Relaxed structures from a DFT study of atomic F adsorbed on Mo(110) precovered with 8.9 C per nm²

They can include metastable forms and reference structures, such as a clean host or a free molecule. Learned potentials proposed many of the starting structures, and made any amorphous part.

A slab (C10FMo64), relaxed in rev-vdW-DF2 with the first 32 atoms held:
75
Lattice="10.9074 0 0 -3.6358 10.2836 0 0 0 22.5" pbc="T T F"
Mo 0 0 6
Mo 2.727 0 6
Mo 5.454 0 6
Mo 8.181 0 6
Mo -0.909 2.571 6
Mo 1.818 2.571 6
Mo 4.545 2.571 6
Mo 7.272 2.571 6
Mo -1.818 5.142 6
Mo 0.909 5.142 6
Mo 3.636 5.142 6
Mo 6.363 5.142 6
Mo -2.727 7.713 6
Mo 0 7.713 6
Mo 2.727 7.713 6
Mo 5.454 7.713 6
Mo 0.909 1.285 8.226
Mo 3.636 1.285 8.226
Mo 6.363 1.285 8.226
Mo 9.089 1.285 8.226
Mo 0 3.856 8.226
Mo 2.727 3.856 8.226
Mo 5.454 3.856 8.226
Mo 8.181 3.856 8.226
Mo -0.909 6.427 8.226
Mo 1.818 6.427 8.226
Mo 4.545 6.427 8.226
Mo 7.272 6.427 8.226
Mo -1.818 8.998 8.226
Mo 0.909 8.998 8.226
Mo 3.636 8.998 8.226
Mo 6.363 8.998 8.226
Mo -3.532 10.249 10.332
Mo 1.802 2.543 10.421
Mo 4.54 2.586 10.393
Mo 9.086 5.126 10.399
Mo 8.154 7.624 10.448
Mo -0.008 7.723 10.438
Mo 5.436 7.766 10.421
Mo -0.892 10.281 10.42
Mo 1.797 10.278 10.399
Mo 8.187 0.059 10.516
Mo 0.863 5.144 10.531
Mo 3.606 5.145 10.528
Mo 6.339 5.166 10.51
Mo 2.734 7.737 10.518
Mo -0.904 2.589 10.588
Mo 7.226 2.552 10.587
C 9.873 0.841 11.808
Mo 3.6 1.3 12.576
Mo 2.176 3.652 12.634
Mo 5.226 3.66 12.627
Mo -0.809 6.433 12.638
Mo -1.975 8.875 12.609
Mo 6.422 9.15 12.576
Mo 6.294 0.588 12.684
Mo 8.131 4.194 12.689
C 0.708 5.053 12.733
C 6.494 5.439 12.651
Mo 2.099 6.604 12.726
Mo 4.893 6.666 12.707
Mo 0.674 9.009 12.726
C 3.59 5.085 12.842
C 7.021 2.487 12.867
Mo 0.813 1.261 12.973
Mo 8.827 1.433 13.345
C 2.628 8.709 13.314
C 2.504 0.069 13.66
Mo 7.521 6.767 13.748
Mo -0.498 3.883 13.929
C 5.727 7.938 14.086
C -1.833 5.459 14.175
C -0.485 1.929 14.398
Mo 4.232 9.258 14.362
F 3.955 9.674 16.161

A slab (C10FMo64), relaxed in rev-vdW-DF2 with the first 32 atoms held:
75
Lattice="10.9074 0 0 -3.6358 10.2836 0 0 0 22.5" pbc="T T F"
Mo 0 0 6
Mo 2.727 0 6
Mo 5.454 0 6
Mo 8.181 0 6
Mo -0.909 2.571 6
Mo 1.818 2.571 6
Mo 4.545 2.571 6
Mo 7.272 2.571 6
Mo -1.818 5.142 6
Mo 0.909 5.142 6
Mo 3.636 5.142 6
Mo 6.363 5.142 6
Mo -2.727 7.713 6
Mo 0 7.713 6
Mo 2.727 7.713 6
Mo 5.454 7.713 6
Mo 0.909 1.285 8.226
Mo 3.636 1.285 8.226
Mo 6.363 1.285 8.226
Mo 9.089 1.285 8.226
Mo 0 3.856 8.226
Mo 2.727 3.856 8.226
Mo 5.454 3.856 8.226
Mo 8.181 3.856 8.226
Mo -0.909 6.427 8.226
Mo 1.818 6.427 8.226
Mo 4.545 6.427 8.226
Mo 7.272 6.427 8.226
Mo -1.818 8.998 8.226
Mo 0.909 8.998 8.226
Mo 3.636 8.998 8.226
Mo 6.363 8.998 8.226
Mo 8.172 0.021 10.436
Mo 10.836 0.014 10.431
Mo 1.778 2.552 10.377
Mo -1.828 5.172 10.429
Mo 0.076 7.692 10.354
Mo 2.747 7.679 10.391
Mo 5.456 7.778 10.412
Mo 1.867 10.232 10.381
Mo 7.229 2.568 10.468
Mo -0.902 2.658 10.467
Mo 0.91 5.143 10.471
Mo 3.659 5.142 10.495
Mo 6.369 5.155 10.518
Mo 4.491 2.5 10.598
Mo -0.987 10.264 10.635
Mo -2.735 7.766 10.708
C 4.27 0.779 11.913
C -1.104 8.472 11.933
Mo 0.762 1.185 12.6
Mo 9.085 1.491 12.612
Mo 2.344 3.691 12.611
Mo 8.121 3.985 12.606
C 0.767 5.03 12.631
Mo -0.773 6.403 12.608
Mo 2.143 6.571 12.613
Mo 5.069 6.681 12.604
Mo 3.555 8.984 12.588
Mo 0.84 9.074 12.576
C 6.518 5.266 12.746
Mo 6.302 1.192 12.781
Mo 5.132 3.782 12.824
C 3.667 5.239 12.897
Mo 6.225 9.162 12.969
Mo -0.275 3.659 13.617
Mo -1.864 9.319 13.599
C 8.122 0.094 13.665
Mo 3.489 1.432 13.675
Mo 7.728 6.642 13.651
C 1.48 2.462 13.982
C -1.754 5.133 13.984
C 5.181 2.219 14.153
C 7.455 8.423 14.398
F 2.695 0.035 15.111

A slab (C10FMo64), relaxed in rev-vdW-DF2 with the first 32 atoms held:
75
Lattice="10.9074 0 0 -3.6358 10.2836 0 0 0 22.5" pbc="T T F"
Mo 0 0 6
Mo 2.727 0 6
Mo 5.454 0 6
Mo 8.181 0 6
Mo -0.909 2.571 6
Mo 1.818 2.571 6
Mo 4.545 2.571 6
Mo 7.272 2.571 6
Mo -1.818 5.142 6
Mo 0.909 5.142 6
Mo 3.636 5.142 6
Mo 6.363 5.142 6
Mo -2.727 7.713 6
Mo 0 7.713 6
Mo 2.727 7.713 6
Mo 5.454 7.713 6
Mo 0.909 1.285 8.226
Mo 3.636 1.285 8.226
Mo 6.363 1.285 8.226
Mo 9.089 1.285 8.226
Mo 0 3.856 8.226
Mo 2.727 3.856 8.226
Mo 5.454 3.856 8.226
Mo 8.181 3.856 8.226
Mo -0.909 6.427 8.226
Mo 1.818 6.427 8.226
Mo 4.545 6.427 8.226
Mo 7.272 6.427 8.226
Mo -1.818 8.998 8.226
Mo 0.909 8.998 8.226
Mo 3.636 8.998 8.226
Mo 6.363 8.998 8.226
Mo 2.732 0.004 10.436
Mo 5.392 0.023 10.383
Mo 1.795 2.533 10.417
Mo 4.548 2.604 10.424
Mo -1.796 5.159 10.358
Mo 8.167 7.638 10.445
Mo 5.481 7.748 10.384
Mo -3.536 10.235 10.352
Mo 0.878 5.131 10.532
Mo 3.612 5.131 10.524
Mo 6.346 5.183 10.487
Mo 0.016 7.733 10.45
Mo 8.165 0.012 10.568
Mo 7.238 2.587 10.558
Mo 9.941 2.569 10.638
Mo 2.744 7.733 10.568
C 9.821 0.79 11.829
C 3.006 9.37 11.871
Mo 3.587 1.3 12.603
Mo 5.265 3.758 12.629
Mo 8.194 4.342 12.638
C 6.545 5.522 12.628
Mo -0.795 6.438 12.649
Mo -1.928 8.871 12.612
Mo 6.384 9.115 12.603
Mo 6.233 0.985 12.668
Mo 2.176 3.613 12.654
C 0.643 4.964 12.718
Mo 4.871 6.631 12.661
Mo 0.926 1.16 12.837
Mo 2.107 6.475 12.822
Mo 0.817 9.049 12.817
C 3.606 5.017 12.891
C 7.07 2.722 13.06
Mo 8.889 1.764 13.24
Mo 3.67 8.819 13.699
C -0.952 10.214 13.712
Mo 7.515 6.814 13.799
Mo -0.551 3.888 13.954
C 1.96 8.005 14.148
C 5.631 7.952 14.07
C -1.794 5.5 14.213
F -0.354 1.816 14.686

A slab (C10FMo64), relaxed in rev-vdW-DF2 with the first 32 atoms held:
75
Lattice="10.9074 0 0 -3.6358 10.2836 0 0 0 22.5" pbc="T T F"
Mo 0 0 6
Mo 2.727 0 6
Mo 5.454 0 6
Mo 8.181 0 6
Mo -0.909 2.571 6
Mo 1.818 2.571 6
Mo 4.545 2.571 6
Mo 7.272 2.571 6
Mo -1.818 5.142 6
Mo 0.909 5.142 6
Mo 3.636 5.142 6
Mo 6.363 5.142 6
Mo -2.727 7.713 6
Mo 0 7.713 6
Mo 2.727 7.713 6
Mo 5.454 7.713 6
Mo 0.909 1.285 8.226
Mo 3.636 1.285 8.226
Mo 6.363 1.285 8.226
Mo 9.089 1.285 8.226
Mo 0 3.856 8.226
Mo 2.727 3.856 8.226
Mo 5.454 3.856 8.226
Mo 8.181 3.856 8.226
Mo -0.909 6.427 8.226
Mo 1.818 6.427 8.226
Mo 4.545 6.427 8.226
Mo 7.272 6.427 8.226
Mo -1.818 8.998 8.226
Mo 0.909 8.998 8.226
Mo 3.636 8.998 8.226
Mo 6.363 8.998 8.226
Mo -3.57 10.212 10.341
Mo 5.393 0.042 10.39
Mo 1.818 2.548 10.416
Mo 4.556 2.616 10.4
Mo -1.784 5.16 10.359
Mo 5.473 7.748 10.384
Mo 8.18 7.66 10.427
Mo 2.721 0.021 10.485
Mo 0.889 5.132 10.53
Mo 3.618 5.134 10.525
Mo 6.355 5.19 10.479
Mo 0.007 7.72 10.462
Mo 2.752 7.748 10.541
Mo 8.173 0.019 10.569
Mo 7.243 2.596 10.551
Mo 9.953 2.573 10.642
C 9.803 0.794 11.852
C 3.016 9.361 11.876
Mo 0.97 1.125 12.63
Mo 3.776 1.498 12.626
Mo 5.289 3.786 12.649
Mo 8.19 4.349 12.627
C 6.567 5.562 12.604
Mo 6.298 0.979 12.702
Mo 2.161 3.626 12.689
Mo -0.81 6.382 12.697
Mo 4.874 6.648 12.653
Mo -2.113 8.627 12.666
Mo 0.8 9.063 12.701
Mo 6.335 9.124 12.679
C 0.677 4.991 12.806
Mo 2.094 6.484 12.787
C 3.604 5.034 12.87
C 7.08 2.737 13.072
C -0.973 10.211 13.078
Mo 8.91 1.768 13.295
Mo 3.602 8.799 13.738
Mo -0.563 3.801 13.935
Mo 7.466 6.735 13.95
C 5.559 7.941 14.113
C 1.867 8.009 14.102
C -1.832 5.418 14.253
F 9.608 2.259 15.2

A slab (C10Mo64), relaxed in rev-vdW-DF2 with the first 32 atoms held:
74
Lattice="10.9074 0 0 -3.6358 10.2836 0 0 0 22.5" pbc="T T F"
Mo 0 0 6
Mo 2.727 0 6
Mo 5.454 0 6
Mo 8.181 0 6
Mo -0.909 2.571 6
Mo 1.818 2.571 6
Mo 4.545 2.571 6
Mo 7.272 2.571 6
Mo -1.818 5.142 6
Mo 0.909 5.142 6
Mo 3.636 5.142 6
Mo 6.363 5.142 6
Mo -2.727 7.713 6
Mo 0 7.713 6
Mo 2.727 7.713 6
Mo 5.454 7.713 6
Mo 0.909 1.285 8.226
Mo 3.636 1.285 8.226
Mo 6.363 1.285 8.226
Mo 9.089 1.285 8.226
Mo 0 3.856 8.226
Mo 2.727 3.856 8.226
Mo 5.454 3.856 8.226
Mo 8.181 3.856 8.226
Mo -0.909 6.427 8.226
Mo 1.818 6.427 8.226
Mo 4.545 6.427 8.226
Mo 7.272 6.427 8.226
Mo -1.818 8.998 8.226
Mo 0.909 8.998 8.226
Mo 3.636 8.998 8.226
Mo 6.363 8.998 8.226
Mo -3.53 10.238 10.335
Mo 1.802 2.539 10.418
Mo 4.538 2.583 10.398
Mo 9.091 5.129 10.406
Mo -0.001 7.72 10.436
Mo 5.434 7.763 10.406
Mo -0.892 10.276 10.425
Mo 1.797 10.28 10.392
Mo 8.197 0.057 10.496
Mo 0.869 5.139 10.527
Mo 3.609 5.144 10.53
Mo 6.337 5.168 10.511
Mo 8.153 7.62 10.455
Mo 2.742 7.742 10.531
Mo -0.907 2.587 10.595
Mo 7.232 2.56 10.577
C 9.87 0.834 11.795
Mo 3.606 1.287 12.582
Mo 2.191 3.644 12.633
Mo 5.24 3.659 12.624
C 6.501 5.45 12.633
Mo -0.784 6.432 12.64
Mo -1.977 8.878 12.596
Mo 6.315 9.148 12.594
Mo 6.294 0.598 12.668
Mo 8.142 4.194 12.694
C 0.714 5.036 12.731
Mo 2.11 6.59 12.729
Mo 4.889 6.682 12.72
Mo 0.686 8.995 12.727
C 3.606 5.085 12.846
C 7.022 2.49 12.865
Mo 0.817 1.248 12.964
C 2.695 8.669 13.228
Mo 8.836 1.46 13.336
C 2.51 0.053 13.663
Mo 7.523 6.785 13.718
Mo -0.484 3.881 13.938
C -1.817 5.457 14.166
C 5.82 7.831 14.218
Mo 4.329 9.202 14.228
C -0.479 1.921 14.399
